Relaxed point defects in CsNa2AuS2 (Pnnm)

Each is one defect in a periodic cell, named by the atoms that it adds and removes. Nearby atoms may have rearranged, and its site needn't be the most stable one. Unless it was free, the lattice is the bulk crystal's, which may come from another functional.

La in place of one Na atom (Au8Cs8LaNa15S16, charge +2), relaxed in r2SCAN+rVV10:
48
Lattice="7.0413 0 9.5941 -7.0413 0 9.5941 7.0413 -10.4846 0" pbc="T T T"
Cs 3.536 -5.245 2.426
Na 6.614 -7.627 2.575
Na 3.718 -1.994 4.719
Na 3.262 -8.312 4.775
Au 7.051 -5.245 4.819
S 1.444 -3.437 4.812
S 5.584 -7.026 4.903
Cs 0.025 -0.049 4.941
Cs 3.701 -4.954 6.927
S 4.987 -1.702 7.126
Au 10.584 -10.4 7.193
S 2.02 -8.765 7.174
S 9.15 -8.6 7.244
Na 7.282 -3.108 7.158
Au 3.576 -10.467 7.334
Na 6.781 -7.381 7.268
Na 0.271 -3.192 7.251
S -2.046 -1.775 7.282
Na 10.478 -8.365 9.595
La 2.615 -7.647 9.591
S -1.049 -7.361 9.594
S 5.278 -6.982 9.591
Au 0.306 -5.515 9.593
Au 6.833 -5.262 9.593
S 1.659 -3.677 9.594
S 8.421 -3.627 9.595
Na -3.389 -2.169 9.592
Na 3.84 -2.088 9.593
Cs 7.034 -0.275 9.596
Cs 0.084 -0.014 9.592
Au 3.58 -10.467 11.852
S 9.147 -8.604 11.944
Na 6.779 -7.383 11.916
Na 0.272 -3.19 11.937
S -2.045 -1.778 11.901
Au 10.582 -10.404 11.994
S 2.027 -8.762 12.012
Na 7.28 -3.111 12.032
S 4.985 -1.704 12.06
Cs 3.699 -4.957 12.259
Cs 0.022 -0.05 14.245
S 5.586 -7.023 14.281
Na 3.264 -8.309 14.412
Au 7.055 -5.244 14.368
S 1.44 -3.438 14.377
Na 3.716 -1.993 14.467
Na 6.606 -7.634 16.612
Cs 3.539 -5.241 16.76

La in place of one Na atom (Au8Cs8LaNa15S16), loosely relaxed in r2SCAN+rVV10:
48
Lattice="7.0413 0 9.5941 -7.0413 0 9.5941 7.0413 -10.4846 0" pbc="T T T"
Na 6.497 -7.227 2.442
Cs 3.357 -5.271 2.42
Na 0.258 -3.021 2.428
Cs 6.972 -10.403 4.819
Na 3.15 -8.323 4.849
S 1.34 -3.416 4.827
Na 3.684 -2.092 4.794
S 5.478 -6.994 4.921
Au 6.991 -5.244 4.921
Cs 3.522 -5.075 6.992
S 9.12 -8.621 7.111
Au 10.561 -10.417 7.176
S -1.985 -1.81 7.205
S 4.952 -1.727 7.196
S 2.039 -8.822 7.317
Na 6.775 -7.336 7.273
Na 0.199 -3.326 7.255
Au -3.469 -0.072 7.295
S -1.538 -7.039 9.517
Au 0.086 -5.413 9.538
Cs 0.458 -0.351 9.457
Na 10.255 -8.343 9.574
S 5.421 -6.585 9.55
Au 6.999 -4.935 9.586
S 1.613 -3.693 9.6
S 8.539 -3.256 9.606
Na 3.946 -2.377 9.616
Cs 13.894 -10.457 9.698
Na -3.069 -2.209 9.677
La 3.271 -8.279 9.874
Au 4.703 -10.324 11.32
Na 6.504 -7.844 11.803
Au 10.533 -10.478 11.998
S 9.091 -8.685 11.987
Na 0.293 -3.391 11.993
S 1.742 -8.471 12.057
S -2.016 -2.207 12.142
S 4.933 -1.789 12.053
Cs 3.574 -5.134 12.264
Na 3.326 -8.481 14.211
S 5.652 -7.132 14.315
Cs 0.001 -0.151 14.26
Au 7.026 -5.287 14.367
S 1.472 -3.504 14.464
Na 3.755 -2.115 14.455
Na 6.709 -7.502 16.74
Cs 3.507 -5.282 16.757
Na 0.283 -2.969 16.795

La in place of one Na atom (Au8Cs8LaNa15S16, charge -2), loosely relaxed in r2SCAN+rVV10:
48
Lattice="7.0413 0 9.5941 -7.0413 0 9.5941 7.0413 -10.4846 0" pbc="T T T"
Cs 3.419 -5.263 2.381
Na 0.282 -2.958 2.388
Na 6.61 -7.299 2.459
Na 3.707 -1.969 4.689
Na 3.24 -8.482 4.822
Au -0.018 -5.183 4.792
S 1.416 -3.363 4.772
S 5.488 -7.013 4.909
Au 7.036 -5.292 4.879
Cs -0.167 -0.003 4.963
S 9.144 -8.644 7.044
Cs 3.504 -5.12 7.012
Au 10.562 -10.462 7.13
Na 7.304 -3.086 7.142
S 4.945 -1.798 7.139
Na -0.246 -7.385 7.16
Na 0.191 -3.284 7.208
S 2.097 -8.71 7.307
Na 6.81 -7.326 7.265
S -2.084 -1.913 7.269
Au -3.447 -0.029 7.412
Na 10.306 -8.417 9.516
Au 0.15 -5.406 9.541
S 1.601 -3.601 9.539
Cs 0.202 -0.271 9.521
Cs 6.825 -0.037 9.549
S -1.465 -7.067 9.556
S 5.44 -6.711 9.554
Au 6.996 -5.024 9.578
S 8.512 -3.306 9.565
Na 3.814 -2.141 9.581
Na -3.248 -1.89 9.807
La 3.167 -8.333 9.964
Au 4.686 -10.166 11.685
S 9.093 -8.642 11.941
Na 6.482 -7.791 11.923
Au 10.516 -10.466 11.985
S 1.556 -8.975 12.045
Na 0.351 -3.44 11.965
S -1.922 -2.248 12.104
S 4.905 -1.799 12.051
Cs 3.693 -5.077 12.157
Na 3.39 -8.604 14.044
Cs 0.074 -0.148 14.274
S 5.601 -6.991 14.402
S 1.541 -3.57 14.417
Na 3.679 -1.967 14.496
Cs 3.537 -5.241 16.833

La in place of one Na atom (Au8Cs8LaNa15S16, charge -1, atomic moments summing to 0.3 μB), loosely relaxed in r2SCAN+rVV10:
48
Lattice="7.0413 0 9.5941 -7.0413 0 9.5941 7.0413 -10.4846 0" pbc="T T T"
Na 6.48 -7.23 2.444
Cs 3.357 -5.271 2.394
Na 3.208 -8.442 4.83
Au 0 -5.205 4.8
S 1.4 -3.364 4.808
Na 3.738 -2.062 4.756
Cs 6.932 -10.441 4.855
S 5.462 -6.998 4.923
Au 6.989 -5.262 4.901
S 9.151 -8.638 7.041
Cs 3.497 -5.126 7.025
Au 10.576 -10.441 7.146
Na 6.814 -7.338 7.248
Na 0.194 -3.275 7.222
S -2.047 -1.864 7.211
S 4.968 -1.757 7.187
S 2.072 -8.748 7.309
Au -3.47 -0.049 7.336
Na 10.272 -8.38 9.521
S -1.536 -7.028 9.524
S 5.47 -6.69 9.544
Au 0.072 -5.378 9.53
Cs 0.272 -0.291 9.479
Au 7.009 -4.998 9.582
S 1.588 -3.642 9.566
S 8.518 -3.282 9.595
Na 3.87 -2.278 9.597
Cs 13.92 -10.469 9.652
Na -3.181 -1.986 9.738
La 3.278 -8.392 9.928
Au 4.737 -10.253 11.634
S 9.107 -8.679 11.948
Na 6.505 -7.826 11.898
S 1.633 -8.602 12.049
Na 0.331 -3.393 11.977
Na 7.292 -3.035 12.014
S 4.914 -1.82 12.044
Au 3.485 -0.009 11.979
S -1.983 -2.281 12.113
Cs 3.582 -5.159 12.204
Na 3.422 -8.588 14.075
Cs 0.068 -0.148 14.291
S 5.639 -7.024 14.376
S 1.492 -3.543 14.441
Na 3.689 -2.022 14.463
Na 6.758 -7.445 16.759
Cs 3.526 -5.238 16.783
Na 0.291 -3.008 16.776

La in place of one Na atom (Au8Cs8LaNa15S16, charge +1, atomic moments summing to 0.4 μB), loosely relaxed in r2SCAN+rVV10:
48
Lattice="7.0413 0 9.5941 -7.0413 0 9.5941 7.0413 -10.4846 0" pbc="T T T"
Cs 3.5 -5.192 2.474
Na 6.747 -7.423 2.628
Na 3.32 -8.359 4.681
Au 7.022 -5.192 4.846
S 1.43 -3.392 4.797
Na 3.706 -1.975 4.772
S 5.547 -6.955 4.932
Cs -0.01 -0.032 4.95
S 1.993 -8.779 6.954
Cs 3.553 -5.011 7.078
Au 10.579 -10.401 7.24
Na 0.198 -3.179 7.22
Na 7.236 -3.128 7.175
S -2.103 -1.831 7.234
S 4.962 -1.721 7.158
S 9.178 -8.576 7.336
Na 6.767 -7.385 7.285
Au -3.524 -0.02 7.26
Na 10.712 -8.352 9.594
La 2.643 -8.128 9.595
S -0.63 -7.489 9.587
S 5.242 -7.031 9.591
Au 0.488 -5.466 9.586
Au 6.794 -5.306 9.591
S 8.399 -3.676 9.591
S 1.478 -3.396 9.592
Na -3.429 -2.038 9.593
Na 3.769 -2.042 9.599
Cs 7.067 -0.347 9.589
Cs -0.001 -0.028 9.594
Au 10.584 -10.396 11.949
S 9.181 -8.573 11.855
Na 6.765 -7.393 11.894
Au -3.523 -0.011 11.905
Na 0.196 -3.185 11.968
Na 7.238 -3.126 12.008
S -2.108 -1.832 11.95
S 4.968 -1.716 12.034
Cs 3.556 -5.013 12.107
S 2.009 -8.754 12.245
Cs -0.022 -0.037 14.237
S 5.554 -6.949 14.251
Au 7.022 -5.18 14.343
S 1.429 -3.404 14.39
Na 3.707 -1.991 14.415
Na 3.334 -8.358 14.524
Na 6.76 -7.418 16.549
Cs 3.505 -5.194 16.723

La in place of one Na atom (Au8Cs8LaNa15S16, charge +2), loosely relaxed in HSE06:
48
Lattice="7.0413 0 9.5941 -7.0413 0 9.5941 7.0413 -10.4846 0" pbc="T T T"
Cs 3.53 -5.242 2.43
Na 6.566 -7.686 2.578
Na 3.757 -2.034 4.724
Na 3.226 -8.266 4.782
Au 0.019 -5.247 4.777
Au 7.059 -5.247 4.817
S 1.458 -3.448 4.81
S 5.577 -7.011 4.901
Cs 0.021 -0.066 4.944
Cs 3.716 -4.921 6.918
S 4.996 -1.693 7.132
Au 10.587 -10.399 7.193
S 2.02 -8.771 7.203
S 9.147 -8.606 7.244
Na 0.31 -3.146 7.245
Na 7.312 -3.077 7.16
Au 3.576 -10.47 7.333
Na 6.748 -7.419 7.269
S -2.039 -1.771 7.277
Na 10.458 -8.321 9.596
La 2.594 -7.597 9.592
S -1.03 -7.368 9.593
S 5.242 -6.964 9.591
Au 0.282 -5.494 9.593
Au 6.82 -5.269 9.592
S 1.664 -3.682 9.595
S 8.416 -3.64 9.596
Na -3.351 -2.217 9.591
Na 3.871 -2.136 9.592
Cs 7.013 -0.278 9.595
Cs 0.078 -0.025 9.592
Au 3.579 -10.47 11.854
S 9.145 -8.61 11.946
Na 6.746 -7.421 11.914
Na 0.31 -3.145 11.944
S -2.039 -1.774 11.904
Au 10.584 -10.403 11.994
S 2.026 -8.769 11.984
Na 7.311 -3.079 12.031
S 4.995 -1.696 12.053
Cs 3.714 -4.922 12.268
Cs 0.02 -0.068 14.242
S 5.579 -7.01 14.282
Na 3.227 -8.264 14.407
S 1.455 -3.448 14.381
Na 3.755 -2.033 14.46
Na 6.559 -7.692 16.607
Cs 3.533 -5.239 16.757

La in place of one Na atom (Au8Cs8LaNa15S16, charge +1, atomic moments summing to 0.3 μB), loosely relaxed in HSE06:
48
Lattice="7.0413 0 9.5941 -7.0413 0 9.5941 7.0413 -10.4846 0" pbc="T T T"
Cs 3.499 -5.172 2.465
Na 6.713 -7.486 2.63
Na 3.282 -8.316 4.689
Au 7.024 -5.198 4.839
S 1.438 -3.41 4.8
Na 3.738 -2.024 4.767
S 5.54 -6.951 4.928
Cs -0.012 -0.04 4.945
S 2 -8.771 6.99
Cs 3.56 -4.997 7.068
Au 10.585 -10.398 7.238
Na 0.229 -3.123 7.216
Na 7.276 -3.093 7.173
S -2.104 -1.822 7.241
S 4.975 -1.711 7.159
S 9.181 -8.575 7.339
Na 6.735 -7.433 7.285
Au -3.526 -0.017 7.27
Na 10.696 -8.312 9.595
La 2.663 -8.113 9.594
S -0.62 -7.495 9.59
S 5.215 -7.028 9.59
Au 0.467 -5.461 9.59
Au 6.78 -5.315 9.59
S 8.397 -3.697 9.593
S 1.467 -3.398 9.594
Na -3.417 -2.077 9.593
Na 3.792 -2.098 9.596
Cs 7.041 -0.324 9.589
Cs -0.005 -0.037 9.595
Au 10.59 -10.393 11.949
S 9.182 -8.573 11.855
Na 6.734 -7.437 11.894
S -2.108 -1.817 11.943
Au -3.525 -0.005 11.904
Na 0.224 -3.126 11.973
Na 7.279 -3.088 12.012
S 4.979 -1.707 12.029
Cs 3.564 -5 12.114
S 2.015 -8.75 12.207
Cs -0.018 -0.044 14.24
S 5.545 -6.944 14.253
Au 7.023 -5.187 14.347
S 1.439 -3.419 14.388
Na 3.74 -2.034 14.417
Na 3.29 -8.311 14.511
Na 6.718 -7.477 16.55
Cs 3.504 -5.175 16.731

La in place of one Na atom (Au8Cs8LaNa15S16), loosely relaxed in HSE06:
48
Lattice="7.0413 0 9.5941 -7.0413 0 9.5941 7.0413 -10.4846 0" pbc="T T T"
Na 6.477 -7.278 2.442
Cs 3.358 -5.218 2.416
Na 0.287 -2.98 2.43
Cs 6.993 -10.391 4.808
S 1.349 -3.428 4.825
Na 3.713 -2.124 4.788
Na 3.119 -8.291 4.861
S 5.468 -6.99 4.918
Au 6.989 -5.25 4.914
Cs 3.519 -5.058 6.993
S 9.118 -8.627 7.111
Au 10.568 -10.413 7.173
S -1.981 -1.802 7.208
S 4.958 -1.719 7.194
Na 6.743 -7.379 7.271
Na 0.231 -3.284 7.253
Au -3.467 -0.072 7.305
S 2.062 -8.808 7.363
S -1.533 -7.037 9.516
S 5.4 -6.591 9.546
Au 0.085 -5.411 9.541
Cs 0.423 -0.36 9.46
Na 10.229 -8.299 9.573
Au 6.982 -4.944 9.592
S 1.615 -3.7 9.602
S 8.532 -3.275 9.609
Na 3.978 -2.426 9.61
Cs 13.887 -10.468 9.706
Na -3.054 -2.261 9.676
La 3.286 -8.261 9.884
Au 4.676 -10.337 11.304
Na 6.472 -7.884 11.797
Au 10.535 -10.477 11.999
S 9.088 -8.692 11.989
S 1.759 -8.464 12.023
Na 0.32 -3.339 11.994
S 4.933 -1.785 12.048
S -2.01 -2.193 12.133
Cs 3.574 -5.107 12.28
Na 3.294 -8.442 14.206
S 5.649 -7.125 14.313
Cs -0.013 -0.17 14.258
Au 7.029 -5.289 14.364
S 1.475 -3.517 14.465
Na 3.781 -2.152 14.456
Na 6.688 -7.546 16.739
Cs 3.504 -5.281 16.764
Na 0.311 -2.937 16.796

La in place of one Na atom (Au8Cs8LaNa15S16, charge -1, atomic moments summing to 0.3 μB), loosely relaxed in HSE06:
48
Lattice="7.0413 0 9.5941 -7.0413 0 9.5941 7.0413 -10.4846 0" pbc="T T T"
Na 6.458 -7.284 2.441
Cs 3.361 -5.211 2.394
Na 0.284 -2.982 2.422
Cs 6.958 -10.417 4.829
Na 3.176 -8.401 4.846
Au 0 -5.201 4.797
S 1.403 -3.369 4.811
Na 3.77 -2.1 4.752
S 5.452 -6.987 4.917
Au 6.987 -5.264 4.897
S 9.148 -8.646 7.043
Cs 3.493 -5.115 7.027
Au 10.581 -10.439 7.146
Na 6.777 -7.388 7.241
Na 0.221 -3.229 7.225
S -2.042 -1.848 7.213
S 4.976 -1.747 7.186
S 2.089 -8.733 7.345
Au -3.474 -0.045 7.347
Na 10.239 -8.332 9.522
S -1.535 -7.025 9.52
S 5.452 -6.704 9.534
Au 0.068 -5.376 9.533
Cs 0.236 -0.296 9.487
Au 6.986 -5.007 9.587
S 1.59 -3.65 9.567
S 8.508 -3.304 9.6
Na 3.905 -2.33 9.59
Na -3.172 -2.024 9.739
Cs 6.883 0 9.658
La 3.301 -8.4 9.943
Au 4.728 -10.27 11.64
Na 6.474 -7.862 11.897
S 9.109 -8.686 11.955
S 1.645 -8.606 12.01
Na 0.363 -3.343 11.98
S 4.915 -1.813 12.037
Au 3.491 -0.005 11.978
S -1.974 -2.28 12.107
Cs 3.58 -5.148 12.217
Na 3.392 -8.555 14.064
Cs 0.04 -0.161 14.273
S 5.633 -7.008 14.378
S 1.497 -3.555 14.446
Na 3.723 -2.067 14.463
Na 6.734 -7.486 16.756
Cs 3.53 -5.238 16.782
Na 0.319 -2.973 16.779

La in place of one Na atom (Au8Cs8LaNa15S16, charge -2), relaxed in HSE06:
48
Lattice="7.0413 0 9.5941 -7.0413 0 9.5941 7.0413 -10.4846 0" pbc="T T T"
Cs 3.427 -5.221 2.384
Na 0.324 -2.889 2.391
Na 6.573 -7.349 2.453
Na 3.739 -1.989 4.677
Na 3.214 -8.453 4.84
Au -0.016 -5.171 4.793
S 1.425 -3.364 4.774
Cs 6.893 -10.467 4.931
S 5.478 -7 4.905
Au 7.036 -5.297 4.876
S 9.142 -8.649 7.05
Cs 3.501 -5.117 7.022
Au 10.566 -10.456 7.135
S 4.951 -1.783 7.14
Na 0.216 -3.237 7.207
S 2.106 -8.704 7.335
Na 6.766 -7.385 7.262
S -2.078 -1.906 7.262
Au -3.452 -0.032 7.416
Na 10.272 -8.366 9.522
S -1.472 -7.057 9.549
S 5.426 -6.722 9.548
Au 0.139 -5.399 9.54
S 1.601 -3.611 9.534
Cs 0.154 -0.279 9.534
Au 6.974 -5.03 9.584
S 8.506 -3.33 9.572
Na 3.845 -2.2 9.575
Cs 6.851 -0.041 9.553
Na -3.235 -1.919 9.802
La 3.174 -8.352 9.97
Au 4.679 -10.2 11.706
Na 6.45 -7.831 11.929
Au 10.521 -10.463 11.981
S 1.555 -8.978 12.018
S 9.096 -8.649 11.951
Na 0.394 -3.386 11.966
S 4.908 -1.791 12.041
S -1.913 -2.273 12.095
Cs 3.694 -5.066 12.154
Na 3.363 -8.581 14.034
Cs 0.067 -0.156 14.263
S 5.592 -6.963 14.406
S 1.548 -3.59 14.425
Na 3.704 -2.001 14.494
Na 0.296 -3.04 16.742
Na 6.769 -7.43 16.751
Cs 3.549 -5.225 16.831
